Relaxed point defects in GeNb2Te4 (P-1)

Each is one defect in a periodic cell, named by the atoms that it adds and removes. Nearby atoms may have rearranged, and its site needn't be the most stable one. Unless it was free, the lattice is the bulk crystal's, which may come from another functional.

One Ge vacancy (Ge7Nb16Te32, charge -4), loosely relaxed in r2SCAN+rVV10:
55
Lattice="5.4934 5.9579 -7.1859 -7.4696 5.9562 -7.1837 -5.4913 9.9384 7.1872" pbc="T T T"
Te 0.392 10.805 -9.094
Te -2.875 13.015 -9.073
Te -5.637 14.862 -9.094
Te -2.527 9.124 -8.946
Te -5.92 10.732 -8.95
Ge -7.451 5.962 -7.174
Ge -1.002 5.998 -7.18
Nb -3.52 7.193 -7.182
Nb 2.955 7.258 -7.18
Nb -6.825 8.622 -7.185
Nb -0.32 8.674 -7.18
Nb -1.629 11.237 -7.185
Nb -4.932 12.666 -7.185
Ge -7.451 13.862 -7.189
Ge -1.003 13.898 -7.194
Nb -3.545 15.199 -7.185
Nb -6.786 16.613 -7.183
Te -2.536 9.131 -5.416
Te -5.924 10.732 -5.422
Te -2.815 4.996 -5.276
Te 3.649 5.034 -5.28
Te -5.579 6.846 -5.295
Te 0.856 6.884 -5.271
Te -8.845 9.052 -5.274
Te 0.392 10.814 -5.279
Te -2.877 13.005 -5.298
Te -5.64 14.847 -5.275
Te -8.874 16.954 -5.281
Te -6.083 18.786 -5.274
Te -1.377 3.09 -1.905
Te -1.839 7.018 -1.913
Te -4.633 8.87 -1.905
Te -7.86 11.009 -1.907
Te -1.407 10.998 -1.902
Te -5.069 12.841 -1.902
Te 1.389 12.832 -1.899
Te -8.305 14.949 -1.906
Te -1.838 14.986 -1.89
Te -11.067 16.791 -1.882
Te -4.626 16.845 -1.901
Ge -3.238 3.973 0.002
Nb -0.663 5.229 -0.002
Nb -3.94 6.645 -0.005
Nb -2.549 9.192 -0.002
Nb -5.78 10.651 -0.002
Ge -9.719 11.92 0.002
Ge -3.237 11.921 0.002
Nb -7.157 13.184 0
Nb -0.694 13.19 0.006
Nb -10.4 14.598 0.005
Nb -3.926 14.649 0.003
Te -1.85 6.998 1.903
Te -4.636 8.855 1.893
Te -7.864 11.01 1.902
Te -5.069 12.846 1.905

One Ge vacancy (Ge7Nb16Te32, charge -3, atomic moments summing to 0.8 μB), relaxed in r2SCAN+rVV10:
55
Lattice="5.4934 5.9579 -7.1859 -7.4696 5.9562 -7.1837 -5.4913 9.9384 7.1872" pbc="T T T"
Te 0.402 10.815 -9.091
Te -2.884 12.963 -9.069
Te -5.634 14.855 -9.086
Te -2.472 9.101 -8.988
Te -5.979 10.759 -8.991
Ge -7.441 5.973 -7.177
Ge -0.985 5.984 -7.182
Nb -3.492 7.218 -7.184
Nb 2.961 7.245 -7.182
Nb -6.812 8.66 -7.183
Nb -0.303 8.665 -7.184
Nb -1.641 11.199 -7.185
Nb -4.962 12.641 -7.184
Ge -1.012 13.886 -7.19
Nb -3.548 15.174 -7.183
Nb -6.784 16.617 -7.183
Te -2.476 9.102 -5.378
Te -5.981 10.759 -5.38
Te -2.818 5.004 -5.283
Te 3.659 5.033 -5.282
Te -5.569 6.896 -5.299
Te 0.867 6.873 -5.277
Te -8.854 9.044 -5.277
Te 0.401 10.818 -5.283
Te -2.885 12.954 -5.301
Te -5.639 14.842 -5.283
Te -8.869 16.961 -5.282
Te -6.072 18.799 -5.277
Te -1.384 3.084 -1.901
Te -1.851 7.029 -1.908
Te -4.644 8.869 -1.902
Te -7.872 10.999 -1.903
Te -1.401 11.005 -1.901
Te -5.075 12.834 -1.9
Te 1.399 12.843 -1.898
Te -8.307 14.956 -1.898
Te -1.829 14.983 -1.892
Te -11.06 16.844 -1.88
Te -4.616 16.83 -1.902
Ge -3.238 3.972 0.001
Nb -0.68 5.237 0
Nb -3.945 6.658 -0.002
Ge 0.002 7.919 -0.003
Nb -2.558 9.204 -0.002
Nb -5.791 10.647 -0.002
Ge -9.719 11.92 0.003
Ge -3.237 11.92 0.002
Nb -7.16 13.181 0.001
Nb -0.684 13.194 0.004
Nb -10.397 14.623 0.003
Nb -3.918 14.637 0.004
Te -1.858 7.011 1.904
Te -4.646 8.858 1.895
Te -7.873 10.998 1.902
Te -5.074 12.836 1.904

One Nb vacancy (Ge8Nb15Te32, charge -1), relaxed in r2SCAN+rVV10:
55
Lattice="5.4934 5.9579 -7.1859 -7.4696 5.9562 -7.1837 -5.4913 9.9384 7.1872" pbc="T T T"
Te 0.43 10.82 -9.092
Te -2.843 12.991 -9.081
Te -5.616 14.851 -9.086
Te -2.4 9.071 -9.036
Ge -1.125 6.022 -7.188
Nb 2.936 7.215 -7.192
Nb -6.765 8.604 -7.179
Nb -0.285 8.634 -7.19
Ge -4.186 9.808 -7.193
Ge 2.256 9.916 -7.195
Nb -1.655 11.195 -7.192
Nb -4.917 12.633 -7.184
Ge -7.454 13.909 -7.183
Nb -3.546 15.17 -7.181
Nb -6.758 16.638 -7.179
Te -2.402 9.064 -5.352
Te -2.792 5.01 -5.259
Te 3.604 5.01 -5.283
Te 0.874 6.844 -5.296
Te -8.862 9.026 -5.299
Te -6.052 10.827 -5.315
Te 0.426 10.825 -5.291
Te -2.838 12.973 -5.294
Te -5.619 14.835 -5.277
Te -8.847 16.964 -5.278
Te -6.062 18.859 -5.319
Te -5.749 6.794 -5.243
Te -1.384 3.068 -1.89
Te 1.417 4.876 -1.876
Te -1.83 7.037 -1.9
Te -4.621 8.871 -1.907
Te -7.875 10.986 -1.891
Te -1.375 11.008 -1.897
Te -5.09 12.82 -1.898
Te 1.418 12.895 -1.853
Te -8.281 14.953 -1.92
Te -1.883 14.956 -1.905
Te -11.233 16.741 -1.937
Te -4.619 16.8 -1.901
Ge -0.008 0.009 -0.001
Nb -0.657 5.24 -0.003
Nb -3.916 6.666 -0.008
Ge -6.47 7.937 -0.008
Nb -2.538 9.217 0.002
Nb -5.792 10.64 0.001
Ge -3.237 11.92 0.004
Ge -9.706 11.968 0.015
Nb -7.191 13.18 0.002
Nb -0.704 13.214 0.001
Nb -3.952 14.623 -0.007
Nb -10.312 14.769 0.003
Te -1.839 7.013 1.895
Te -4.628 8.85 1.896
Te -7.871 10.984 1.901
Te -5.092 12.828 1.894

One Nb vacancy (Ge8Nb15Te32, charge -3), relaxed in r2SCAN+rVV10:
55
Lattice="5.4934 5.9579 -7.1859 -7.4696 5.9562 -7.1837 -5.4913 9.9384 7.1872" pbc="T T T"
Te -2.426 9.044 -9.059
Te 0.408 10.83 -9.092
Te -2.846 12.973 -9.094
Te -5.618 14.847 -9.081
Te -6.042 18.859 -9.03
Ge -7.446 6.007 -7.176
Ge -1.124 6.023 -7.182
Nb 2.954 7.219 -7.19
Nb -0.303 8.616 -7.2
Nb -6.78 8.699 -7.19
Ge -4.238 9.682 -7.201
Ge 2.244 9.919 -7.201
Nb -1.669 11.18 -7.201
Nb -4.933 12.615 -7.191
Ge -7.464 13.911 -7.186
Ge -0.997 13.877 -7.196
Nb -3.537 15.155 -7.18
Nb -6.752 16.643 -7.174
Te 3.618 5.026 -5.277
Te -5.688 6.812 -5.283
Te 0.889 6.868 -5.284
Te -8.858 9.034 -5.293
Te -2.432 9.041 -5.343
Te 0.402 10.827 -5.307
Te -6.083 10.873 -5.293
Te -2.842 12.946 -5.29
Te -5.618 14.821 -5.282
Te -8.842 16.967 -5.276
Te -6.055 18.866 -5.308
Te -2.763 4.963 -5.241
Te -1.381 3.069 -1.9
Te 1.38 4.921 -1.911
Te -1.85 7.056 -1.911
Te -4.631 8.88 -1.913
Te -7.88 10.978 -1.889
Te -1.368 11.022 -1.894
Te -5.069 12.816 -1.891
Te -8.252 14.906 -1.926
Te -1.866 14.967 -1.899
Te -11.177 16.75 -1.897
Te -4.599 16.804 -1.917
Nb -0.703 5.262 -0.008
Nb -3.932 6.678 -0.013
Nb -2.548 9.224 -0.001
Nb -5.79 10.635 0.002
Ge -3.231 11.935 0.007
Ge -9.697 11.952 0.024
Nb -7.179 13.167 0.009
Nb -0.693 13.222 0.01
Nb -3.938 14.639 0.001
Nb -10.286 14.76 0.008
Te -1.863 7.024 1.898
Te -4.637 8.856 1.899
Te -7.867 10.967 1.91
Te -5.068 12.818 1.901

One Nb vacancy (Ge8Nb15Te32, charge -2, atomic moments summing to 0.8 μB), relaxed in r2SCAN+rVV10:
55
Lattice="5.4934 5.9579 -7.1859 -7.4696 5.9562 -7.1837 -5.4913 9.9384 7.1872" pbc="T T T"
Te 0.419 10.824 -9.092
Te -2.845 12.983 -9.088
Te -5.617 14.854 -9.083
Te -2.416 9.052 -9.043
Te -6.046 18.857 -9.032
Ge -7.46 5.984 -7.179
Ge -1.131 6.024 -7.187
Nb 2.946 7.215 -7.19
Nb -6.779 8.647 -7.186
Nb -0.289 8.622 -7.196
Ge -4.219 9.736 -7.201
Ge 2.25 9.917 -7.2
Nb -1.662 11.186 -7.199
Nb -4.926 12.629 -7.188
Ge -7.458 13.914 -7.184
Ge -0.988 13.886 -7.195
Nb -3.541 15.164 -7.181
Nb -6.755 16.644 -7.176
Te -2.42 9.054 -5.356
Te 3.611 5.02 -5.278
Te -5.714 6.801 -5.263
Te 0.879 6.852 -5.289
Te -8.865 9.032 -5.296
Te 0.414 10.823 -5.301
Te -6.069 10.852 -5.313
Te -2.84 12.959 -5.294
Te -5.617 14.833 -5.279
Te -8.843 16.966 -5.275
Te -6.057 18.863 -5.312
Te -2.772 4.98 -5.247
Te -1.388 3.07 -1.898
Te 1.394 4.906 -1.887
Te -1.842 7.05 -1.904
Te -4.626 8.876 -1.909
Te -7.876 10.983 -1.889
Te -1.371 11.018 -1.894
Te -5.077 12.817 -1.893
Te -8.265 14.918 -1.926
Te -1.873 14.962 -1.903
Te -11.201 16.74 -1.916
Te -4.609 16.8 -1.912
Nb -0.677 5.255 -0.006
Nb -3.924 6.673 -0.01
Nb -2.544 9.222 0.002
Nb -5.79 10.637 0.003
Ge -3.234 11.929 0.007
Ge -9.701 11.96 0.021
Nb -7.182 13.173 0.007
Nb -0.699 13.218 0.008
Nb -3.944 14.632 -0.004
Nb -10.293 14.763 0.007
Te -1.853 7.021 1.895
Te -4.634 8.853 1.9
Te -7.868 10.974 1.906
Te -5.077 12.824 1.899

One Nb vacancy (Ge8Nb15Te32, charge -4, atomic moments summing to 0.8 μB), relaxed in r2SCAN+rVV10:
55
Lattice="5.4934 5.9579 -7.1859 -7.4696 5.9562 -7.1837 -5.4913 9.9384 7.1872" pbc="T T T"
Te -2.421 9.035 -9.053
Te 0.411 10.834 -9.095
Te -2.849 12.972 -9.097
Te -5.622 14.85 -9.078
Te -6.045 18.84 -9.042
Ge -7.448 6.002 -7.177
Ge -1.087 6.008 -7.184
Nb 2.964 7.209 -7.191
Nb -0.287 8.618 -7.201
Nb -6.777 8.704 -7.189
Ge -4.237 9.68 -7.203
Ge 2.249 9.914 -7.204
Nb -1.667 11.179 -7.205
Nb -4.934 12.618 -7.191
Ge -7.466 13.911 -7.181
Ge -0.997 13.877 -7.2
Nb -3.538 15.155 -7.181
Nb -6.756 16.643 -7.171
Te -2.425 9.032 -5.351
Te -2.743 4.989 -5.257
Te 3.611 5.019 -5.265
Te -5.716 6.829 -5.274
Te 0.904 6.878 -5.277
Te -8.86 9.037 -5.292
Te 0.403 10.83 -5.309
Te -6.082 10.88 -5.294
Te -2.841 12.945 -5.296
Te -5.618 14.825 -5.28
Te -8.849 16.966 -5.272
Te -6.055 18.85 -5.296
Te -1.381 3.072 -1.903
Te 1.377 4.927 -1.91
Te -1.848 7.056 -1.911
Te -4.627 8.879 -1.913
Te -7.879 10.974 -1.889
Te -1.374 11.019 -1.89
Te -5.072 12.816 -1.892
Te -8.234 14.927 -1.912
Te -1.874 14.958 -1.911
Te -11.205 16.766 -1.906
Te -4.586 16.809 -1.925
Nb -0.704 5.262 -0.006
Nb -3.93 6.679 -0.012
Nb -2.55 9.223 0.002
Nb -5.792 10.634 0.001
Ge -3.237 11.942 0.011
Ge -9.698 11.959 0.024
Nb -7.173 13.165 0.01
Nb -0.699 13.222 0.012
Nb -3.946 14.648 0.002
Nb -10.313 14.721 0.009
Te -1.864 7.025 1.902
Te -4.641 8.853 1.9
Te -7.866 10.963 1.909
Te -5.069 12.818 1.906

One Te vacancy (Ge8Nb16Te31, charge -4), loosely relaxed in r2SCAN+rVV10:
55
Lattice="5.4934 5.9579 -7.1859 -7.4696 5.9562 -7.1837 -5.4913 9.9384 7.1872" pbc="T T T"
Ge -2.003 11.959 -14.332
Te -2.441 9.01 -9.086
Te 0.365 10.838 -9.092
Te -2.886 13.016 -9.076
Te -5.678 14.894 -9.048
Nb -3.566 7.211 -7.177
Nb 2.899 7.28 -7.157
Nb -6.795 8.684 -7.16
Nb -0.345 8.684 -7.184
Ge 2.228 9.948 -7.171
Ge -4.264 9.953 -7.17
Nb -1.723 11.213 -7.195
Nb -3.537 15.214 -7.152
Ge -4.256 17.879 -7.163
Nb -4.95 12.691 -7.142
Ge -7.507 13.975 -7.108
Nb -6.839 16.595 -7.062
Te -2.854 5.01 -5.287
Te -5.635 6.885 -5.265
Te 0.792 6.932 -5.268
Te -8.886 9.046 -5.257
Te -2.424 9.024 -5.275
Te -6.076 10.871 -5.251
Te 0.341 10.853 -5.273
Te -2.834 12.996 -5.27
Te 3.561 5.122 -5.244
Te -5.598 14.845 -5.19
Te -6.067 18.777 -5.217
Te -1.407 3.084 -1.882
Te 1.376 4.922 -1.877
Te -1.847 6.994 -1.894
Te -4.598 8.876 -1.9
Te -7.883 11.048 -1.893
Te 1.255 12.72 -1.858
Te -8.355 14.973 -1.914
Te -11.149 16.827 -1.882
Te -4.671 16.871 -1.89
Te -4.917 12.736 -1.77
Te -1.896 15.036 -1.838
Ge -1.897 11.371 -1.024
Nb -0.715 5.259 0.034
Nb -3.964 6.639 -0.004
Ge -6.491 7.966 -0.023
Nb -2.547 9.139 -0.032
Nb -5.832 10.628 -0.009
Nb -7.159 13.184 -0.011
Nb -10.442 14.586 0.008
Nb -3.963 14.68 0.026
Ge -6.497 15.873 -0.003
Nb -0.623 13.319 0.083
Te -1.618 11.159 1.75
Te -4.976 12.753 1.782
Te -4.619 8.846 1.865
Te -7.851 11.05 1.914
Te -1.879 6.97 1.952

One Te vacancy (Ge8Nb16Te31, charge -3, atomic moments summing to 0.8 μB), loosely relaxed in r2SCAN+rVV10:
55
Lattice="5.4934 5.9579 -7.1859 -7.4696 5.9562 -7.1837 -5.4913 9.9384 7.1872" pbc="T T T"
Te -2.421 9.01 -9.107
Te 0.386 10.845 -9.099
Te -2.886 13.017 -9.084
Te -5.683 14.905 -9.042
Nb -3.548 7.214 -7.2
Nb 2.922 7.253 -7.167
Nb -6.786 8.68 -7.166
Nb -0.325 8.668 -7.21
Ge 2.239 9.937 -7.18
Ge -4.253 9.95 -7.191
Nb -1.713 11.203 -7.211
Nb -4.956 12.685 -7.159
Nb -3.542 15.209 -7.159
Ge -4.248 17.887 -7.176
Ge -7.463 5.987 -7.123
Nb -6.815 16.624 -7.044
Te -2.826 5.02 -5.309
Te -5.604 6.895 -5.269
Te 0.807 6.886 -5.305
Te -8.876 9.029 -5.266
Te -2.399 9.014 -5.302
Te 0.35 10.838 -5.289
Te -6.073 10.865 -5.266
Te -2.836 12.985 -5.29
Te 3.576 5.115 -5.222
Te -5.609 14.834 -5.207
Te -6.029 18.804 -5.202
Te -1.397 3.074 -1.887
Te 1.371 4.923 -1.886
Te -1.845 7.026 -1.886
Te -4.58 8.892 -1.898
Te -7.887 11.031 -1.901
Te -4.959 12.741 -1.864
Te -8.349 14.959 -1.93
Te -11.145 16.817 -1.888
Te -4.63 16.832 -1.909
Te 1.217 12.71 -1.843
Te -1.821 15.021 -1.85
Ge -2.408 11.617 -0.744
Nb -0.711 5.256 0.029
Nb -3.965 6.655 0
Ge -6.492 7.96 -0.031
Nb -2.576 9.171 0.018
Nb -5.825 10.628 -0.011
Nb -7.137 13.18 -0.022
Nb -10.419 14.599 -0.001
Nb -3.909 14.622 0.005
Ge -6.481 15.869 -0.04
Ge -0.056 8.014 0.06
Nb -0.636 13.301 0.132
Te -4.99 12.764 1.799
Te -1.887 6.969 1.949
Te -4.644 8.845 1.886
Te -7.849 11.047 1.907
Te -1.54 11.116 1.857

One interstitial Ge atom (Ge9Nb16Te32, charge +2), loosely relaxed in r2SCAN+rVV10:
57
Lattice="5.4934 5.9579 -7.1859 -7.4696 5.9562 -7.1837 -5.4913 9.9384 7.1872" pbc="T T T"
Te -2.351 8.996 -9.069
Te -6.036 10.851 -9.056
Te 0.435 10.861 -9.099
Te -2.817 12.917 -9.061
Te -5.584 14.839 -9.05
Te -6.027 18.791 -9.043
Ge -0.947 5.948 -7.162
Ge -7.451 5.952 -7.176
Nb 2.973 7.218 -7.163
Nb -6.743 8.67 -7.161
Nb -0.268 8.654 -7.166
Ge -4.166 9.921 -7.188
Nb -1.629 11.194 -7.165
Nb -4.876 12.655 -7.152
Nb -3.493 7.226 -7.145
Ge -7.427 13.914 -7.145
Nb -3.496 15.174 -7.145
Nb -6.743 16.612 -7.14
Ge -4.215 17.882 -7.084
Te 0.887 6.867 -5.261
Te -2.334 9.024 -5.255
Te 0.459 10.848 -5.286
Te -6.041 10.912 -5.284
Te -2.781 5.024 -5.244
Te 3.679 5.038 -5.248
Te -5.57 6.855 -5.246
Te -2.779 12.977 -5.246
Te -5.574 14.823 -5.241
Te -8.818 16.974 -5.22
Te -6.028 18.795 -5.232
Ge -6.824 8.821 -3.509
Te -1.347 3.048 -1.889
Te -1.775 7.048 -1.882
Te -7.874 11.018 -1.863
Te -1.343 11.017 -1.859
Te -5.032 12.832 -1.87
Te -8.287 14.973 -1.865
Te -1.797 14.975 -1.877
Te -11.069 16.816 -1.857
Te -4.598 16.807 -1.879
Te -4.497 8.907 -1.839
Ge -3.254 3.993 -0.103
Nb -0.658 5.247 0.011
Nb -3.88 6.684 0.01
Nb -5.739 10.664 0.045
Ge -3.185 11.928 0.042
Nb -7.115 13.187 0.039
Nb -0.64 13.193 0.043
Nb -10.365 14.612 0.036
Nb -3.883 14.622 0.03
Ge -6.423 7.95 0.083
Nb -2.465 9.236 0.068
Te -1.467 3.117 1.879
Te -1.814 7.016 1.93
Te -4.581 8.867 1.947
Te -7.825 11.003 1.945
Te -5.039 12.835 1.937

One interstitial Ge atom (Ge9Nb16Te32, charge +4), relaxed in r2SCAN+rVV10:
57
Lattice="5.4934 5.9579 -7.1859 -7.4696 5.9562 -7.1837 -5.4913 9.9384 7.1872" pbc="T T T"
Ge -1.649 11.344 -13.34
Te -2.389 8.997 -9.094
Te 0.398 10.838 -9.075
Te -2.823 12.992 -9.093
Te -5.618 14.826 -9.1
Ge -0.989 5.955 -7.183
Nb -3.501 7.202 -7.185
Nb -6.727 8.73 -7.195
Nb -0.325 8.658 -7.175
Ge -4.215 9.956 -7.21
Nb -1.694 11.195 -7.183
Nb -4.917 12.64 -7.205
Ge -0.987 13.903 -7.184
Nb -3.529 15.164 -7.194
Nb -6.779 16.594 -7.191
Nb 2.814 7.279 -7.127
Ge 2.192 9.971 -7.108
Te -2.814 5.009 -5.272
Te -8.866 9.018 -5.271
Te -2.398 9.006 -5.272
Te -6.077 10.88 -5.281
Te 0.373 10.861 -5.256
Te -2.851 12.96 -5.291
Te -5.612 14.813 -5.292
Te -8.849 16.956 -5.27
Te -5.987 18.708 -5.27
Te 0.764 6.881 -5.223
Te 3.487 5.075 -5.135
Te -5.527 7.104 -5.148
Te -10.942 16.765 -2.059
Te -1.947 14.734 -2.039
Te -8.231 14.967 -1.958
Te -1.493 3.153 -1.923
Te 1.383 4.89 -1.917
Te -1.858 7.032 -1.891
Te -4.619 8.886 -1.892
Te -7.842 10.987 -1.922
Te -1.391 10.967 -1.902
Te -5.073 12.839 -1.91
Te 1.401 12.826 -1.914
Te -4.657 16.838 -1.91
Ge -9.664 11.876 -0.067
Nb -10.286 14.569 -0.056
Nb -0.688 5.253 0.007
Nb -3.94 6.683 0.013
Ge 0.001 7.946 0
Nb -2.551 9.207 0.021
Nb -5.775 10.652 0.002
Ge -3.251 11.892 0.028
Nb -0.737 13.119 0.009
Nb -7.143 13.19 -0.005
Nb -3.968 14.647 0.004
Te -1.85 7.02 1.916
Te -4.643 8.856 1.911
Te -7.866 11.01 1.894
Te -5.078 12.851 1.913
Ge -5.844 10.559 6.074

One interstitial Ge atom (Ge9Nb16Te32, charge -2), loosely relaxed in r2SCAN+rVV10:
57
Lattice="5.4934 5.9579 -7.1859 -7.4696 5.9562 -7.1837 -5.4913 9.9384 7.1872" pbc="T T T"
Te -2.365 9.061 -9.134
Te -5.574 14.85 -9.055
Te 0.409 10.954 -9.02
Te -2.754 13.039 -9.033
Nb -3.54 7.208 -7.295
Nb 2.957 7.22 -7.256
Nb -6.781 8.681 -7.331
Nb -0.284 8.654 -7.255
Ge -4.245 9.942 -7.248
Ge 2.25 9.919 -7.192
Nb -4.895 12.666 -7.23
Nb -1.689 11.183 -7.141
Nb -3.501 15.171 -7.095
Nb -6.758 16.602 -7.133
Ge -0.942 13.888 -7.035
Te -6.219 10.993 -5.487
Te -5.656 6.81 -5.45
Te -2.369 8.935 -5.365
Te -8.806 8.982 -5.375
Te -2.874 5.076 -5.334
Te 3.719 5.102 -5.327
Te 0.883 6.893 -5.336
Te -5.617 14.792 -5.253
Te -6.019 18.851 -5.33
Te 0.368 10.718 -5.213
Te -2.89 12.92 -5.225
Te -8.736 17.044 -5.124
Te -5.164 9.04 -3.428
Te -1.442 3.088 -1.983
Te 1.398 4.961 -1.996
Te -8.259 14.905 -1.95
Te -11.087 16.823 -2.038
Te 1.39 12.729 -1.931
Te -1.87 14.912 -1.931
Te -4.631 16.778 -1.949
Te -2.027 7.178 -1.824
Te -7.718 10.922 -1.769
Te -1.461 10.944 -1.751
Te -5.021 12.736 -1.771
Ge -4.511 8.866 -1.117
Nb -0.745 5.275 -0.138
Nb -10.391 14.586 -0.136
Ge -0.009 7.944 0.01
Ge -9.671 11.898 -0.015
Nb -0.669 13.173 0
Nb -3.908 14.625 0.025
Ge -6.471 15.899 -0.045
Nb -7.143 13.191 0.065
Nb -3.921 6.63 0.225
Ge -3.224 11.903 0.203
Nb -2.479 9.233 0.306
Nb -5.781 10.669 0.303
Te -1.763 6.926 1.988
Te -7.95 11.071 2.032
Te -5.082 12.949 2.015
Te -4.632 8.809 2.183
Ge -5.459 9.912 7.031

One interstitial Ge atom (Ge9Nb16Te32, charge -1, atomic moments summing to 0.7 μB), relaxed in r2SCAN+rVV10:
57
Lattice="5.4934 5.9579 -7.1859 -7.4696 5.9562 -7.1837 -5.4913 9.9384 7.1872" pbc="T T T"
Te -2.361 9.067 -9.124
Te 0.419 10.935 -9.019
Te -2.782 13.019 -9.024
Te -5.587 14.84 -9.044
Nb -3.53 7.212 -7.29
Nb -6.776 8.675 -7.301
Nb 2.951 7.226 -7.244
Nb -0.289 8.66 -7.228
Ge -4.232 9.946 -7.231
Ge 2.252 9.921 -7.173
Nb -4.891 12.669 -7.196
Nb -1.679 11.191 -7.139
Ge -7.467 13.907 -7.147
Nb -3.501 15.179 -7.103
Nb -6.758 16.608 -7.135
Te -5.652 6.752 -5.487
Te -6.17 10.992 -5.422
Te -2.851 5.069 -5.333
Te 3.708 5.091 -5.33
Te 0.878 6.881 -5.323
Te -8.812 8.977 -5.348
Te -2.38 8.952 -5.347
Te -6.021 18.853 -5.329
Te 0.377 10.74 -5.21
Te -2.863 12.944 -5.229
Te -5.607 14.813 -5.242
Te -8.757 17.05 -5.14
Te -5.347 8.849 -3.421
Te -1.432 3.101 -1.957
Te 1.397 4.956 -1.953
Te -8.25 14.928 -1.955
Te -11.086 16.822 -2.024
Te 1.4 12.74 -1.936
Te -1.872 14.92 -1.95
Te -4.63 16.808 -1.941
Te -1.982 7.146 -1.813
Te -1.442 10.948 -1.777
Te -7.761 10.951 -1.788
Te -5.026 12.747 -1.805
Ge -4.484 8.876 -1.167
Nb -0.728 5.266 -0.071
Nb -10.374 14.581 -0.134
Ge -9.681 11.903 -0.006
Nb -7.139 13.196 0.046
Nb -0.665 13.18 -0.009
Nb -3.908 14.625 0.013
Ge -6.462 15.902 -0.041
Ge -6.43 7.944 0.118
Nb -3.917 6.638 0.207
Ge -3.217 11.908 0.168
Nb -2.471 9.239 0.271
Nb -5.787 10.673 0.251
Te -1.784 6.948 2.001
Te -7.929 11.072 2.014
Te -5.074 12.935 1.993
Te -4.631 8.832 2.146
Ge -5.496 9.916 7

One interstitial Nb atom (Ge8Nb17Te32, charge +1, atomic moments summing to 1.7 μB), relaxed in r2SCAN+rVV10:
57
Lattice="5.4934 5.9579 -7.1859 -7.4696 5.9562 -7.1837 -5.4913 9.9384 7.1872" pbc="T T T"
Te 0.371 10.885 -9.173
Te -2.85 13.008 -9.077
Te -2.403 8.993 -9.036
Te -5.628 14.821 -9.038
Ge -0.995 5.981 -7.211
Nb 2.92 7.238 -7.244
Nb -6.801 8.681 -7.213
Nb -0.276 8.656 -7.195
Nb -1.699 11.222 -7.189
Ge -0.98 13.896 -7.171
Nb -3.517 15.174 -7.161
Nb -6.767 16.63 -7.159
Ge -4.243 17.873 -7.187
Nb -3.558 7.189 -7.12
Ge -4.242 9.92 -7.146
Nb -4.895 12.639 -7.139
Ge -7.393 13.939 -6.994
Te -2.883 4.944 -5.306
Te 3.652 5.056 -5.346
Te -5.847 6.801 -5.341
Te 0.876 6.87 -5.307
Te -6.074 10.821 -5.254
Te 0.426 10.885 -5.347
Te -2.81 12.982 -5.257
Te -8.858 17.006 -5.258
Te -6.102 18.832 -5.291
Te -2.344 8.993 -5.211
Te -5.577 14.865 -5.214
Nb -3.732 6.963 -3.6
Te -1.888 14.95 -1.983
Te -1.394 3.098 -1.943
Te 1.438 4.901 -1.88
Te -1.621 7.118 -1.854
Te -4.584 8.976 -1.889
Te -7.9 11.019 -1.897
Te -1.364 10.983 -1.903
Te -5.09 12.826 -1.914
Te 1.392 12.812 -1.938
Te -8.344 14.977 -1.895
Te -4.656 16.833 -1.938
Te -11.082 16.856 -1.934
Ge -0.073 15.876 -0.201
Nb -3.91 6.73 -0.075
Ge -3.227 3.999 -0.049
Nb -0.668 5.237 0.017
Nb -2.501 9.24 0.03
Nb -5.807 10.675 -0.005
Ge -3.224 11.943 -0.009
Nb -7.153 13.183 -0.004
Nb -0.699 13.186 -0.036
Nb -10.458 14.617 -0.037
Nb -3.949 14.641 -0.036
Te -1.437 3.06 1.869
Te -1.877 6.999 1.926
Te -4.615 8.88 1.887
Te -7.871 11.032 1.905
Te -5.059 12.84 1.887

One interstitial Nb atom (Ge8Nb17Te32, charge +3, atomic moments summing to 1.7 μB), relaxed in r2SCAN+rVV10:
57
Lattice="5.4934 5.9579 -7.1859 -7.4696 5.9562 -7.1837 -5.4913 9.9384 7.1872" pbc="T T T"
Te -2.398 9.009 -9.055
Te 0.388 10.904 -9.135
Te -2.845 13.006 -9.074
Te -5.63 14.823 -9.041
Nb -3.557 7.207 -7.153
Nb 2.921 7.237 -7.235
Nb -6.808 8.674 -7.208
Nb -0.289 8.656 -7.191
Ge -4.252 9.932 -7.185
Nb -1.684 11.221 -7.19
Nb -3.532 15.184 -7.166
Nb -6.773 16.624 -7.155
Ge -4.234 17.879 -7.191
Nb -4.898 12.64 -7.148
Ge -1.003 13.913 -7.135
Ge -7.381 13.944 -6.983
Te -5.803 6.81 -5.387
Te -2.875 4.955 -5.32
Te 3.656 5.054 -5.341
Te 0.87 6.87 -5.31
Te -2.357 8.979 -5.251
Te -6.068 10.82 -5.261
Te 0.426 10.87 -5.327
Te -2.812 12.97 -5.256
Te -8.87 17.008 -5.26
Te -6.099 18.827 -5.306
Te -5.577 14.865 -5.206
Nb -3.719 6.985 -3.618
Te -1.891 14.947 -1.99
Te -1.403 3.096 -1.938
Te 1.432 4.897 -1.89
Te -4.594 8.965 -1.871
Te -7.89 11.014 -1.902
Te -1.37 10.989 -1.888
Te -5.092 12.832 -1.913
Te 1.405 12.808 -1.932
Te -8.337 14.98 -1.912
Te -11.102 16.845 -1.938
Te -4.658 16.842 -1.939
Te -1.668 7.106 -1.807
Ge -0.086 15.87 -0.215
Ge -6.464 15.901 -0.061
Ge -3.22 3.99 -0.02
Nb -0.662 5.241 0.011
Nb -3.912 6.713 -0.038
Nb -2.514 9.24 0.04
Nb -5.803 10.676 0.001
Ge -3.231 11.935 0.001
Nb -7.157 13.182 -0.007
Nb -0.694 13.191 -0.039
Nb -10.444 14.618 -0.044
Nb -3.934 14.629 -0.028
Te -1.432 3.064 1.876
Te -1.858 7.007 1.928
Te -4.623 8.877 1.905
Te -7.869 11.023 1.907
Te -5.069 12.843 1.896
